Relaxed structures: amorphous SiO2/HfO2 with an oxide layer of 75% Zr and 25% V

Each slab has the added oxide between SiO2 below and HfO2 above. Learned potentials melted, quenched and relaxed it. DFT then relaxed only its middle, for up to 12 steps.

A slab (Hf24O113Si24V2Zr6), relaxed in r2SCAN:
169
Lattice="10.5 0 0 0 10.5 0 0 0 30" pbc="T T F"
O 3.78 10.468 5.492
O 1.109 0.936 5.571
O 9.047 0.356 5.782
O 6.567 9.819 5.751
O 8.426 7.992 5.909
Si 2.573 0.771 6.252
Si 8.095 9.594 6.283
Si 10.237 1.318 6.406
O 10.096 2.97 6.416
O 6.473 6.124 6.408
Si 5.128 10.182 6.416
O 3.135 2.263 6.59
O 8.878 5.301 6.655
Si 7.968 6.648 6.765
O 5.051 3.951 6.936
O 5.435 1.147 7.098
O 4.681 8.892 7.302
Si 4.541 2.48 7.386
Si 9.962 4.317 7.378
Si 5.628 5.337 7.559
O 0.673 5.413 7.658
O 2.347 10.496 7.687
O 8.275 9.634 7.896
O 10.433 0.871 7.961
O 2.32 7.533 8.076
O 4.578 6.407 8.166
O 7.896 7.128 8.334
Si 3.906 7.888 8.315
O 10.276 7.886 8.539
Si 0.96 6.769 8.552
Si 1.273 0.52 8.792
O 9.624 3.639 8.825
O 6.603 4.826 8.757
Si 8.754 8.41 8.848
O 4.354 2.448 8.993
O 1.91 1.81 9.575
O 8.491 1.19 9.813
O 4.118 8.22 9.884
O 1.098 9.932 9.969
Si 3.22 2.626 10.1
Si 8.986 2.735 10.051
O 1.117 6.266 10.087
O 2.716 4.148 10.169
Si 6.926 4.829 10.341
O 8.261 9.053 10.266
O 7.623 3.413 10.601
Si 7.84 0.069 10.804
O 6.215 0.357 10.931
Si 2.068 5.346 10.988
O 7.988 5.946 10.954
O 3.52 10.42 10.962
O 10.046 2.684 11.247
O 5.596 4.985 11.235
O 4.097 2.252 11.431
Si 3.649 7.901 11.396
Si 1.95 10.102 11.373
O 3.308 6.274 11.518
Si 4.764 0.754 11.626
O 2.236 8.555 11.895
O 8.594 0.147 12.271
O 1.206 0.62 12.327
O 1.327 4.806 12.285
Si 8.399 6.184 12.508
O 4.824 7.89 12.523
O 9.073 7.608 12.756
Zr 5.127 5.837 12.925
Hf 10.055 1.718 12.96
O 9.332 4.982 13.13
O 4.838 0.392 13.168
O 7.102 5.953 13.491
Si 0.399 4.761 13.59
O 8.381 2.526 13.842
Zr 8.755 9.178 13.924
O 0.486 3.237 14.194
O 5.494 4.125 14.188
O 3.469 5.608 14.258
O 10.049 0.224 14.38
O 0.704 6.043 14.524
O 6.974 9.199 14.568
O 1.96 9.376 14.601
Zr 5.106 9.72 14.725
Zr 7.701 3.963 14.851
Zr 2.434 7.458 14.964
O 3.055 2.853 15.154
V 4.052 4.181 15.2
O 4.246 8.065 15.371
Si 0.653 9.954 15.362
O 10.144 8.598 15.474
O 5.138 0.69 16.015
O 6.727 2.904 16.167
O 1.033 0.65 16.337
O 9.119 4.524 16.266
Zr 1.239 2.751 16.376
Hf 10.342 6.43 16.463
O 8.295 7.018 16.616
O 1.278 4.606 16.692
O 1.68 7.345 16.691
Si 6.254 1.525 16.85
O 4.416 4.489 16.778
O 7.572 0.655 17.159
O 5.548 7.016 17.664
V 7.198 6.95 17.97
O 2.611 2.422 18.09
O 10.347 2.46 18.138
O 5.339 1.967 18.178
O 2.477 9.515 18.313
O 10.349 5.966 18.389
O 4.997 9.606 18.364
O 10.082 9.725 18.385
Hf 9.11 4.26 18.5
Hf 8.945 0.785 18.634
Hf 3.602 0.62 18.707
Hf 3.624 4.164 18.73
O 7.505 5.429 18.715
O 2.979 5.986 18.675
Hf 3.72 7.884 18.657
O 7.903 2.778 19.039
O 7.546 8.212 19.088
Hf 0.873 9.419 19.86
O 7.418 0.493 19.969
Hf 6.269 2.283 20.019
Hf 1.004 2.436 19.964
Hf 1.128 6.131 19.99
Hf 6.183 9.374 19.966
O 2.154 0.773 20.101
O 2.098 4.135 20.066
O 2.202 7.827 20.064
O 4.931 3.864 20.17
O 10.056 4.151 20.309
O 4.808 7.897 20.346
O 4.848 0.715 20.391
O 10.111 0.856 20.397
O 10.285 7.708 20.439
O 0.797 2.459 22.045
O 0.8 5.955 22.043
O 0.799 9.456 22.045
O 6.053 9.456 22.049
O 6.05 2.459 22.05
O 6.05 5.961 22.051
O 3.525 2.462 22.247
O 8.771 2.46 22.238
O 3.523 5.963 22.245
O 8.773 5.963 22.238
O 3.522 9.463 22.247
O 8.774 9.46 22.239
Hf 4.638 0.712 22.538
Hf 9.888 0.712 22.526
Hf 4.639 4.213 22.535
Hf 9.887 4.211 22.524
Hf 4.637 7.714 22.537
Hf 9.889 7.711 22.526
Hf 2.051 2.461 23.631
Hf 7.304 2.459 23.633
Hf 2.051 5.959 23.631
Hf 7.306 5.961 23.632
Hf 2.049 9.46 23.632
Hf 7.307 9.457 23.633
O 0.758 0.71 24
O 6.012 0.71 24.007
O 0.758 4.211 23.999
O 6.011 4.213 24.008
O 0.757 7.711 24
O 6.011 7.715 24.007
O 3.198 0.712 24.062
O 8.454 0.71 24.054
O 3.199 4.211 24.059
O 8.452 4.211 24.051
O 3.197 7.711 24.06
O 8.454 7.709 24.055

A slab (Hf24O113Si24V2Zr6), relaxed in r2SCAN:
169
Lattice="10.5 0 0 0 10.5 0 0 0 29" pbc="T T F"
O 0.8 4.905 5.073
O 2.121 7.28 5.057
O 0.813 2.128 5.418
O 10.127 7.461 5.428
O 3.674 9.359 5.362
O 4.831 1.484 5.467
O 3.021 3.514 5.534
Si 0.868 6.426 5.641
O 6.137 9.443 5.697
Si 1.425 3.586 5.822
O 0.05 10.174 5.831
Si 4.831 10.38 5.941
Si 3.241 7.932 6.029
Si 4.372 2.923 6.222
O 5.405 4.219 6.207
O 4.287 6.705 6.213
O 6.742 6.724 6.45
Si 9.913 8.779 6.382
Si 0.687 0.964 6.568
O 8.355 8.876 6.612
Si 6.857 8.357 6.693
Si 5.452 5.758 6.82
O 2.126 0.716 7.311
O 1.055 6.288 7.259
O 1.073 3.748 7.397
O 2.691 8.242 7.546
O 4.603 10.493 7.533
O 10.264 1.556 7.792
O 4.023 2.496 7.765
O 0.096 8.623 7.844
Si 1.317 7.613 8.149
Si 3.498 0.993 8.163
O 6.269 8.581 8.179
O 5.309 5.519 8.427
Si 0.381 2.865 8.551
O 9.636 3.38 9.479
O 1.521 2.484 9.622
O 3.417 0.752 9.732
O 1.274 7.295 9.7
Si 6.862 8.629 9.666
O 8.494 8.394 9.805
Si 5.129 6.117 9.958
O 3.621 6.574 10.266
O 6.586 10.084 10.342
O 7.096 3.38 10.435
O 6.155 7.336 10.352
Si 2.468 1.682 10.653
Si 8.621 2.93 10.672
Si 2.319 7.241 10.951
O 8.55 1.327 11.06
O 5.424 5.011 11.108
Si 9.269 8.482 11.23
O 0.144 9.248 11.33
O 3.354 2.72 11.501
O 2.664 8.74 11.48
Si 7.412 0.251 11.585
O 1.678 0.737 11.675
O 8.84 3.989 11.938
V 6.768 4.346 12.002
O 1.492 6.483 12.093
O 9.189 7.104 12.07
Si 1.507 9.7 12.123
O 8.183 9.351 12.164
O 1.135 3.848 12.289
Zr 10.399 5.352 12.577
Si 2.632 3.472 12.745
O 6.532 0.725 12.806
O 7.133 5.781 13.011
O 6.246 3.285 13.134
O 3.606 4.747 13.108
O 5.681 8.492 13.194
Zr 7.467 7.665 13.465
O 1.47 9.579 13.719
O 2.531 2.561 14.057
O 9.108 0.361 14.152
O 10.247 5.45 14.496
Zr 6.379 1.603 14.618
Si 3.861 5.364 14.56
O 4.144 6.908 14.559
Si 4.987 8.287 14.656
O 8.793 8.319 14.985
O 3.994 9.352 15.315
O 4.662 1.712 15.378
O 6.385 7.974 15.447
O 4.94 4.479 15.47
O 2.587 5.01 15.48
V 8.998 9.99 15.48
Zr 1.959 9.268 15.643
O 7.184 2.985 15.82
O 1.299 7.497 15.755
Hf 3.061 2.86 15.908
O 7.412 0.265 15.992
O 7.31 5.556 16.049
Zr 0.7 5.641 16.178
O 0.15 10.353 16.193
O 0.926 3.288 16.262
Si 6.4 4.285 16.293
O 2.454 1.162 16.986
Hf 7.607 7.255 16.989
Zr 0.39 1.689 17.21
O 9.53 6.326 17.261
O 8.555 9.095 17.578
O 3.119 3.815 17.811
O 5.827 4.185 17.849
O 2.54 9.168 17.842
O 5.551 1.457 17.925
O 5.724 6.86 17.918
O 5.655 9.47 18.01
Hf 7.254 0.321 18.13
O 9.508 3.777 18.079
O 2.243 6.358 18.104
O 9.147 1.102 18.154
Hf 3.931 0.185 18.281
Hf 4.094 5.653 18.319
Hf 9.411 5.555 19.148
O 0.789 1.965 19.192
O 7.921 7.121 19.187
Hf 5.59 2.864 19.409
Hf 2.114 8.001 19.426
Hf 2.265 3.237 19.543
O 0.174 7.165 19.54
Hf 5.725 8.176 19.529
Hf 9.369 8.732 19.472
O 3.764 1.804 19.606
Hf 9.166 2.627 19.603
O 7.299 1.82 19.666
O 4.007 7.084 19.784
O 4.145 4.421 19.995
O 7.896 4.389 20.012
O 0.559 4.464 20.027
O 0.613 9.598 19.961
O 4.096 9.607 19.994
O 7.514 9.645 19.959
O 2.334 3.19 21.623
O 5.831 3.192 21.625
O 9.333 3.187 21.627
O 2.333 8.439 21.639
O 5.832 8.44 21.639
O 9.332 8.436 21.637
O 2.334 0.465 21.826
O 5.836 0.465 21.828
O 9.334 0.459 21.831
O 2.333 5.717 21.823
O 5.839 5.717 21.828
O 9.336 5.715 21.824
Hf 0.584 4.602 22.109
Hf 4.085 4.605 22.109
Hf 7.586 4.603 22.112
Hf 7.583 9.85 22.124
Hf 0.585 9.85 22.122
Hf 4.084 9.852 22.122
Hf 2.335 1.941 23.208
Hf 5.835 1.94 23.209
Hf 9.335 1.936 23.211
Hf 2.335 7.184 23.218
Hf 5.836 7.186 23.22
Hf 9.336 7.183 23.218
O 0.585 0.792 23.64
O 4.085 0.794 23.639
O 7.585 0.791 23.644
O 0.587 3.231 23.579
O 4.081 3.233 23.579
O 7.58 3.229 23.581
O 0.584 6.037 23.64
O 4.084 6.038 23.638
O 7.59 6.036 23.642
O 0.585 8.478 23.594
O 4.083 8.478 23.594
O 7.58 8.477 23.595

A slab (Hf24O113Si24V2Zr6), relaxed in r2SCAN:
169
Lattice="10.5 0 0 0 10.5 0 0 0 29" pbc="T T F"
O 8.537 1.519 5.036
O 7.318 6.586 5.138
O 7.627 9.33 5.073
O 8.149 4.062 5.311
O 9.685 7.836 5.268
O 0.241 3.421 5.379
O 1.026 5.926 5.543
Si 9.214 2.897 5.695
O 5.529 4.662 5.683
Si 8.112 7.9 5.703
Si 7.677 0.293 5.767
O 2.837 4.144 5.93
Si 7.079 5.138 5.873
Si 0.442 7.311 6.121
O 6.146 0.677 6.2
Si 1.261 4.443 6.18
O 1.574 8.473 6.387
Si 4.309 4.074 6.609
O 4.557 2.524 6.921
O 8.451 0.153 7.185
O 9.367 2.627 7.293
O 7.882 7.853 7.324
Si 5.653 1.527 7.52
O 7.405 5.312 7.465
O 10.353 6.924 7.572
O 3.285 7.091 7.685
O 0.984 4.418 7.8
Si 2.449 8.462 7.771
O 4.376 4.827 8.043
Si 8.473 1.536 8.053
O 7.002 2.208 8.123
O 3.362 9.729 8.118
Si 7.291 6.694 8.313
O 5.745 7.101 8.461
Si 4.351 6.326 8.619
O 5.183 0.735 8.832
Si 10.49 7.697 9.041
O 1.448 8.367 9.034
O 0.847 2.18 9.196
Si 0.773 3.791 9.275
O 9.408 8.863 9.411
Si 3.913 10.469 9.418
O 8.868 1.016 9.535
O 7.966 6.334 9.72
O 9.765 4.192 9.759
O 2.915 1.022 10.09
O 3.951 6.492 10.154
O 10.427 6.603 10.234
Si 9.454 10.217 10.309
O 1.896 4.191 10.45
Si 9.21 5.55 10.424
Si 1.378 1.306 10.46
O 4.271 9.343 10.505
O 0.516 10.472 10.634
Si 3.526 6.846 11.627
O 8.691 10.06 11.729
O 1.202 2.167 11.824
O 1.986 7.35 11.816
O 8.795 5.214 11.941
Si 1.961 3.601 12.023
O 6.139 10.083 12.014
O 6.167 5.238 12.103
Si 4.624 9.574 12.085
O 3.507 5.497 12.479
O 4.391 7.959 12.556
Si 7.507 0.027 12.736
O 3.552 0.132 12.652
O 3.315 3.08 12.863
O 1.06 4.638 12.919
Si 7.542 5.611 12.884
O 7.486 1.572 13.161
V 1.339 6.386 13.164
Zr 4.948 4.359 13.412
O 10.379 7.152 13.45
O 7.674 7.097 13.455
O 7.662 9.71 14.148
Zr 3.704 1.308 14.249
O 7.324 4.59 14.217
O 5.396 2.617 14.437
O 4.971 9.647 14.408
O 2.309 6.686 14.474
Zr 9.022 8.187 14.612
O 0.053 9.981 14.626
O 9.597 2.204 14.719
O 1.773 1.422 14.8
Zr 4.161 7.769 14.848
Hf 7.633 2.578 14.888
O 4.954 5.724 14.903
Si 0.201 1.096 15.05
Zr 6.242 9.89 15.937
O 8.304 6.758 15.975
O 2.903 8.739 15.951
O 5.799 7.82 16.099
O 4.257 0.817 16.165
Zr 6.582 5.774 16.187
O -0.001 7.811 16.152
O 7.464 1.143 16.377
Hf 1.116 9.384 16.423
O 3.208 3.85 16.543
O 8.267 9.254 16.547
O 0.096 0.771 16.684
O 7.702 3.993 16.683
Hf 9.046 7.616 17.731
Hf 8.83 0.356 17.83
O 5.11 5.262 17.824
O 5.448 9.852 17.904
V 3.709 3.967 18.034
Hf 3.884 0.742 18.07
O 5.009 2.546 18.132
O 10.184 5.859 18.145
O 10.351 9.257 18.142
O 9.655 2.459 18.312
Hf 8.856 4.306 18.288
O 7.535 6.227 18.314
O 2.248 10.094 18.287
O 2.555 2.28 18.751
O 2.474 4.846 18.912
O 8.024 8.971 18.984
O 7.474 0.942 19.284
Hf 0.756 2.374 19.587
Hf 6.034 5.763 19.595
O 2.226 7.592 19.57
Hf 6.205 2.425 19.719
O 7.447 4.048 19.669
Hf 1.046 6.024 19.684
Hf 1.093 9.19 19.729
Hf 6.298 9.482 19.657
O 0.045 0.602 20.136
O 4.936 0.666 20.115
O 10.415 4.161 20.148
O 5.417 7.65 20.071
O 4.935 4.138 20.212
O 10.227 7.63 20.187
O 0.985 2.388 21.813
O 6.232 2.393 21.792
O 0.983 5.893 21.816
O 6.23 5.897 21.795
O 0.984 9.395 21.814
O 6.23 9.404 21.791
O 3.703 2.395 21.996
O 8.957 2.39 22
O 3.701 5.897 21.992
O 8.958 5.894 22.003
O 3.701 9.396 21.994
O 8.957 9.393 21.998
Hf 4.82 0.646 22.275
Hf 10.075 0.642 22.295
Hf 4.819 4.146 22.276
Hf 10.072 4.141 22.297
Hf 4.818 7.648 22.273
Hf 10.073 7.644 22.297
Hf 2.239 2.392 23.395
Hf 7.48 2.391 23.381
Hf 2.24 5.894 23.395
Hf 7.481 5.894 23.382
Hf 2.239 9.394 23.396
Hf 7.481 9.395 23.379
O 6.187 4.148 23.749
O 6.188 7.653 23.745
O 0.944 0.646 23.772
O 3.388 0.643 23.812
O 8.63 0.641 23.814
O 6.188 0.65 23.751
O 0.942 4.143 23.772
O 3.387 4.146 23.81
O 8.627 4.141 23.813
O 0.944 7.645 23.772
O 3.388 7.644 23.811
O 8.628 7.645 23.815

A slab (Hf24O113Si24V2Zr6), relaxed in r2SCAN:
169
Lattice="10.5 0 0 0 10.5 0 0 0 29" pbc="T T F"
O 0.289 7.352 5.094
O 8.168 8.371 5.093
O 5.524 9.154 5.224
O 7.539 0.433 5.253
O 8.546 5.795 5.302
O 2.95 8.216 5.299
O 7.878 3.098 5.628
Si 9.219 7.242 5.627
Si 7.068 9.426 5.694
O 3.415 0.221 5.955
O 9.895 1.526 6.021
O 10.325 4.081 5.999
Si 1.636 7.568 6.02
Si 4.06 9.236 5.954
Si 8.265 1.59 6.13
O 1.94 2.366 6.148
Si 8.732 4.411 6.121
Si 0.412 2.685 6.564
O 2.099 6.208 6.793
Si 2.875 1.327 6.998
O 9.375 7.399 7.244
O 1.203 8.597 7.21
O 7.112 9.356 7.326
O 4.313 8.902 7.505
O 4.19 2.051 7.644
O 7.849 1.303 7.708
O 8.316 4.594 7.665
O 6.373 6.765 7.878
Si 10.303 8.498 8.008
O 9.588 9.929 7.958
O 1.874 0.763 8.188
O 0.317 2.795 8.193
O 5.764 4.244 8.194
O 3.12 4.274 8.218
Si 2.657 5.803 8.268
Si 8.041 10.284 8.294
Si 6.96 5.286 8.36
Si 5.114 7.738 8.418
Si 4.426 3.384 8.547
O 3.954 6.67 8.724
Si 1.015 1.753 9.207
O 1.562 5.964 9.416
O 10.456 8.026 9.539
O 5.57 8.439 9.809
O 7.696 9.923 9.81
O 7.241 5.343 9.94
O 10.293 1.231 10.148
O 4.575 2.966 10.102
O 2.043 2.45 10.248
Si 0.414 6.653 10.294
O 9.747 5.574 10.395
Si 6.646 9.148 10.78
Si 8.413 4.896 10.947
O 8.681 3.305 10.995
Si 3.378 2.629 11.121
Si 9.543 1.993 11.402
O 2.649 9.361 11.704
O 5.981 10.302 11.712
O 0.819 7.076 11.781
O 7.372 8.041 11.753
O 8.47 0.936 12.018
O 3.717 1.324 11.998
O 3.29 3.882 12.173
O 7.939 5.504 12.381
O 0.172 2.331 12.506
Si 3.242 10.458 12.719
Zr 1.098 8.719 12.803
Si 7.54 6.965 12.975
Si 5.901 0.063 13.326
O 9.916 9.687 13.302
Si 8.672 0.175 13.437
O 1.958 0.211 13.671
O 4.462 9.893 13.672
O 6.136 6.83 13.845
V 3.337 4.029 13.928
O 7.291 9.914 13.892
O 5.824 1.494 14.114
O 8.709 7.3 14.069
Hf 0.797 1.795 14.303
O 2.489 5.315 14.343
O 2.033 8.019 14.365
O 8.991 1.353 14.494
O 2.671 2.649 14.621
O 4.952 4.152 14.837
O 0.073 3.274 15.478
Zr 5.61 5.971 15.512
O 0.363 0.681 15.948
Zr 5.734 2.396 15.873
Zr 9.281 7.033 15.948
O 7.391 3.288 15.991
Zr 1.97 7.315 16.122
O 0.395 5.913 16.209
Hf 9.136 2.323 16.264
O 7.448 5.989 16.266
O 3.825 6.344 16.384
O 0.113 8.462 16.429
O 7.164 0.791 16.917
O 2.392 9.02 17.539
O 4.822 1.577 17.61
Hf 0.383 10.2 17.59
O 5.479 4.085 17.71
O 9.162 3.958 17.919
O 8.732 9.352 17.927
O 9.504 1.324 18.028
O 2.103 4.004 18.024
O 5.665 6.562 18.097
O 9.111 6.559 18.076
O 5.704 9.498 18.105
O 2.01 0.992 18.171
O 2.024 6.496 18.17
Hf 0.377 5.155 18.303
Hf 3.79 5.247 18.329
Zr 7.348 5.185 18.285
V 7.305 10.327 18.298
Hf 3.745 10.441 18.312
Hf 5.46 2.58 19.396
O 0.364 8.965 19.43
Hf 2.015 2.505 19.536
Hf 9.216 2.544 19.572
O 7.265 3.56 19.59
Hf 2.057 7.881 19.599
Hf 5.618 7.89 19.586
Hf 9.087 7.906 19.59
O 7.227 1.017 19.674
O 3.802 8.969 19.749
O 0.342 3.742 19.797
O 3.873 3.707 19.758
O 7.342 8.911 19.887
O 3.899 1.14 19.984
O 0.315 6.433 20.009
O 3.843 6.43 19.991
O 7.388 6.358 19.997
O 0.345 1.271 20.124
O 2.089 2.298 21.66
O 5.586 2.295 21.658
O 9.089 2.293 21.658
O 2.082 7.547 21.654
O 5.588 7.544 21.656
O 9.091 7.544 21.656
O 2.087 5.02 21.849
O 5.589 5.019 21.85
O 9.088 5.015 21.845
O 5.588 10.268 21.848
O 9.088 10.268 21.847
O 2.089 10.272 21.851
Hf 0.339 0.888 22.141
Hf 3.839 0.889 22.142
Hf 7.339 0.886 22.14
Hf 0.337 6.138 22.138
Hf 3.838 6.136 22.137
Hf 7.34 6.135 22.139
Hf 2.087 3.553 23.242
Hf 5.588 3.551 23.241
Hf 9.088 3.551 23.24
Hf 2.087 8.801 23.238
Hf 5.588 8.801 23.238
Hf 9.088 8.8 23.239
O 0.338 2.26 23.614
O 3.839 2.261 23.615
O 7.338 2.259 23.61
O 0.338 7.509 23.612
O 3.834 7.511 23.605
O 7.34 7.509 23.608
O 0.336 4.702 23.667
O 3.837 4.703 23.668
O 7.339 4.702 23.668
O 0.337 9.951 23.668
O 3.838 9.951 23.668
O 7.337 9.95 23.667

A slab (Hf24O113Si24V2Zr6), relaxed in r2SCAN:
169
Lattice="10.5 0 0 0 10.5 0 0 0 29" pbc="T T F"
O 8.62 4.161 5.033
O 5.714 4.137 5.225
O 0.747 5.16 5.191
O 2.702 7.331 5.318
O 5.277 7.773 5.504
O 7.341 6.293 5.642
O 3.892 2.138 5.652
Si 7.195 4.681 5.703
O 3.81 9.864 5.83
Si 10.064 4.243 5.852
O 3.202 4.806 5.941
Si 2.022 5.938 5.907
Si 4.367 3.67 6.075
Si 3.845 8.242 6.072
O 0.061 2.708 6.201
O 7.486 8.92 6.29
Si 6.628 7.547 6.358
O 9.301 0.423 6.471
Si 3.911 0.792 6.611
Si 8.727 9.537 7.122
O 7.202 4.192 7.241
O 9.757 8.275 7.204
Si 9.943 1.676 7.325
O 9.688 4.899 7.303
O 1.394 6.51 7.29
O 2.667 0.768 7.621
O 5.21 1.019 7.606
O 4.679 3.568 7.665
O 3.847 7.892 7.676
O 6.277 7.185 7.925
Si 0.535 7.675 8.01
Si 8.517 4.153 8.161
O 8.979 2.593 8.277
O 1.433 8.998 8.254
O 0.371 0.977 8.457
Si 5.148 2.332 8.593
O 8.257 10.079 8.572
Si 1.675 0.043 8.658
Si 4.896 7.31 8.783
O 0.286 6.989 9.513
O 6.255 2.894 9.639
O 8.433 4.782 9.645
O 4.669 5.938 9.564
O 4.07 1.992 9.81
O 4.796 8.562 9.891
O 2.55 10.328 10.001
Si 8.415 10.253 10.162
O 8.206 1.308 10.533
O 2.508 7.767 10.546
Si 3.425 9.094 10.638
O 9.877 9.702 10.603
Si 5.094 2.675 10.857
Si 1.18 6.939 10.895
Si 5.077 5.588 11.096
Si 8.086 4.903 11.234
O 4.529 4.075 11.346
O 6.661 5.698 11.327
O 7.426 9.509 11.258
O 1.558 5.591 11.749
O 5.849 1.79 11.947
Si 7.49 1.914 11.855
O 7.892 3.45 11.96
O 9.199 5.611 12.138
O 0.422 7.778 12.083
Si 10.446 9.309 12.075
O 4.201 6.431 12.154
O 3.64 9.63 12.165
O 1.097 10.37 12.35
Si 7.732 9.809 12.838
O 7.921 0.944 13.076
V 3.037 5.433 13.134
O 9.301 9.353 13.242
Si 2.508 10.269 13.16
O 2.753 1.27 13.679
O 1.681 4.121 13.75
Zr 10.496 5.346 13.668
O 4.227 4.431 13.855
O 6.953 9.021 13.939
O 2.466 6.556 14.176
O 2.204 9.319 14.413
O 9.696 3.833 14.695
Zr 1.832 2.467 14.948
O 0.076 6.708 15.124
O 6.858 2.85 15.395
Zr 8.366 9.021 15.543
Zr 5.113 3.806 15.613
Hf 1.613 8.004 15.724
O 0.19 1.529 15.829
Zr 8.707 2.469 15.84
O 7.76 0.32 15.885
O 6.434 5.46 15.944
O 3.899 7.967 15.918
O 3.434 2.715 15.971
O 3.936 5.514 16.136
V 5.251 7.001 16.103
O 6.697 7.907 16.099
O 10.441 9.23 16.138
O 8.788 3.934 17.53
O 1.692 6.727 17.534
O 2.078 9.305 17.538
Hf 0.212 0.236 17.594
O 1.932 1.303 17.736
O 5.313 1.403 17.705
O 8.864 1.353 17.748
O 8.811 6.527 17.734
O 8.419 9.18 17.68
O 5.272 4.101 17.791
O 1.717 4.164 17.785
O 5.271 6.647 17.884
O 5.3 9.439 17.875
Hf 7.018 0.214 18.004
Hf 7.084 5.441 17.962
Zr 0.029 5.471 18.043
Hf 3.65 0.235 18.127
Hf 3.414 5.435 18.057
Hf 1.768 8.135 19.228
Hf 1.82 2.751 19.268
Hf 5.338 2.775 19.293
Hf 8.861 2.758 19.293
Hf 8.778 8.03 19.262
O 0.11 1.712 19.42
O 3.458 6.976 19.444
Hf 5.31 8.11 19.351
O 0.065 9.481 19.445
O 7.09 1.672 19.488
O 0.087 6.92 19.495
O 7.043 6.931 19.471
O 3.593 1.669 19.571
O 3.54 4.198 19.719
O 7.101 4.221 19.657
O 10.438 4.263 19.695
O 3.497 9.505 19.75
O 7.054 9.484 19.765
O 1.79 3.104 21.384
O 5.288 3.11 21.381
O 8.797 3.104 21.384
O 1.793 8.354 21.392
O 5.292 8.358 21.389
O 8.801 8.353 21.392
O 1.789 0.381 21.587
O 5.29 0.383 21.581
O 8.793 0.38 21.586
O 1.791 5.632 21.585
O 5.293 5.636 21.577
O 8.794 5.633 21.581
Hf 0.043 4.519 21.869
Hf 3.542 4.522 21.865
Hf 7.042 4.523 21.864
Hf 0.043 9.768 21.878
Hf 3.539 9.77 21.874
Hf 7.041 9.771 21.873
Hf 1.79 1.859 22.972
Hf 5.29 1.859 22.966
Hf 8.791 1.857 22.97
Hf 1.793 7.105 22.976
Hf 5.294 7.106 22.971
Hf 8.796 7.104 22.975
O 0.04 3.153 23.345
O 3.539 3.154 23.34
O 7.039 3.153 23.336
O 3.541 8.402 23.348
O 7.044 8.402 23.345
O 0.039 0.711 23.4
O 3.541 0.713 23.396
O 7.039 0.713 23.394
O 0.042 5.958 23.397
O 3.546 5.959 23.393
O 7.043 5.96 23.392
O 0.046 8.4 23.354
